Relaxed structures from a DFT study of a free-standing (100) film of 6 cation layers cut from monoclinic (P21/c) HfO2; with 1 × (3 O replaced by 2 N) on each face per 27 Å² cell

They can include metastable forms, forms that only their symmetry keeps from distorting, and reference structures, such as a clean host or a free molecule. Many lattices were held, and may come from another functional. Learned potentials proposed many of the starting structures, and made any amorphous part.

A film (12 Hf, 4 N and 18 O atoms), relaxed in r2SCAN+rVV10:
34
Lattice="5.1829 0 0 0 5.2489 0 0 0 28.4" pbc="T T F"
O 1.305 1.548 6.979
Hf 2.362 0.453 8.29
Hf 0.243 2.658 8.281
O 3.899 4.159 8.816
N 3.902 1.541 8.895
O 1.257 4.214 9.257
N 1.335 1.588 9.611
Hf 4.957 0.265 10.329
Hf 2.84 2.91 10.337
O 3.349 4.712 11.309
O 4.349 2.052 11.377
O 0.779 0.186 12.12
O 1.766 2.852 12.102
Hf 0.218 1.995 13.122
Hf 2.362 4.625 13.119
O 3.829 0.674 13.963
O 3.926 3.293 13.964
O 1.341 0.779 14.512
O 1.248 3.396 14.509
Hf 2.813 2.078 15.348
Hf 4.965 4.695 15.361
O 4.381 1.25 16.353
O 3.393 3.861 16.366
O 0.807 4.609 17.093
O 1.809 2.014 17.179
Hf 0.226 1.218 18.125
Hf 2.391 3.766 18.153
O 3.875 5.123 18.826
N 3.982 2.505 19.167
N 1.325 5.184 19.494
O 1.368 2.574 19.846
Hf 2.85 1.08 20.167
Hf 5.011 4.001 20.175
O 3.925 5.164 21.421

A film (12 Hf, 4 N and 18 O atoms), relaxed in r2SCAN+rVV10:
34
Lattice="5.1829 0 0 0 5.2489 0 0 0 28.4" pbc="T T F"
O 1.304 1.494 6.999
Hf 2.333 0.342 8.298
Hf 0.286 2.64 8.308
O 3.88 4.072 8.766
O 3.922 1.452 8.91
N 1.251 4.166 9.24
N 1.367 1.53 9.62
Hf 5.029 0.176 10.336
Hf 2.794 2.92 10.333
O 4.407 2.082 11.303
O 3.341 4.729 11.289
O 0.755 0.152 12.137
O 1.803 2.837 12.113
Hf 0.205 2.009 13.084
Hf 2.381 4.636 13.113
O 3.835 0.695 13.942
O 3.934 3.31 13.942
O 1.349 0.797 14.49
O 1.251 3.411 14.493
Hf 2.813 2.096 15.328
Hf 4.978 4.714 15.341
O 4.388 1.271 16.331
O 3.397 3.884 16.342
O 0.813 4.628 17.075
O 1.818 2.034 17.162
Hf 0.231 1.24 18.103
Hf 2.401 3.788 18.132
O 3.882 5.146 18.806
N 3.991 2.528 19.146
N 1.333 5.207 19.472
O 1.378 2.599 19.832
Hf 2.858 1.103 20.147
Hf 5.02 4.024 20.155
O 3.932 5.186 21.401

A film (12 Hf, 4 N and 18 O atoms), relaxed in r2SCAN+rVV10:
34
Lattice="5.1829 0 0 0 5.2489 0 0 0 28.5" pbc="T T F"
O 1.309 1.49 7.012
Hf 2.337 0.338 8.311
Hf 0.291 2.637 8.321
O 3.884 4.068 8.778
O 3.927 1.449 8.924
N 1.256 4.162 9.253
N 1.371 1.526 9.633
Hf 5.033 0.172 10.349
Hf 2.799 2.916 10.346
O 4.411 2.078 11.318
O 3.346 4.724 11.302
O 0.762 0.147 12.147
O 1.81 2.83 12.129
Hf 0.212 2.005 13.098
Hf 2.384 4.629 13.126
O 3.847 0.683 13.956
O 3.943 3.309 13.953
O 1.352 0.786 14.502
O 1.252 3.412 14.507
Hf 2.817 2.087 15.344
Hf 4.97 4.711 15.349
O 3.383 3.9 16.345
O 4.373 1.235 16.361
O 1.771 2.032 17.089
O 0.768 4.622 17.161
Hf 0.26 1.177 18.13
Hf 2.38 3.82 18.136
N 3.94 2.498 18.855
O 3.861 5.122 19.207
N 1.323 2.545 19.57
O 1.32 5.177 19.653
Hf 2.847 1.429 20.186
Hf 4.966 3.635 20.176
O 3.909 2.54 21.488
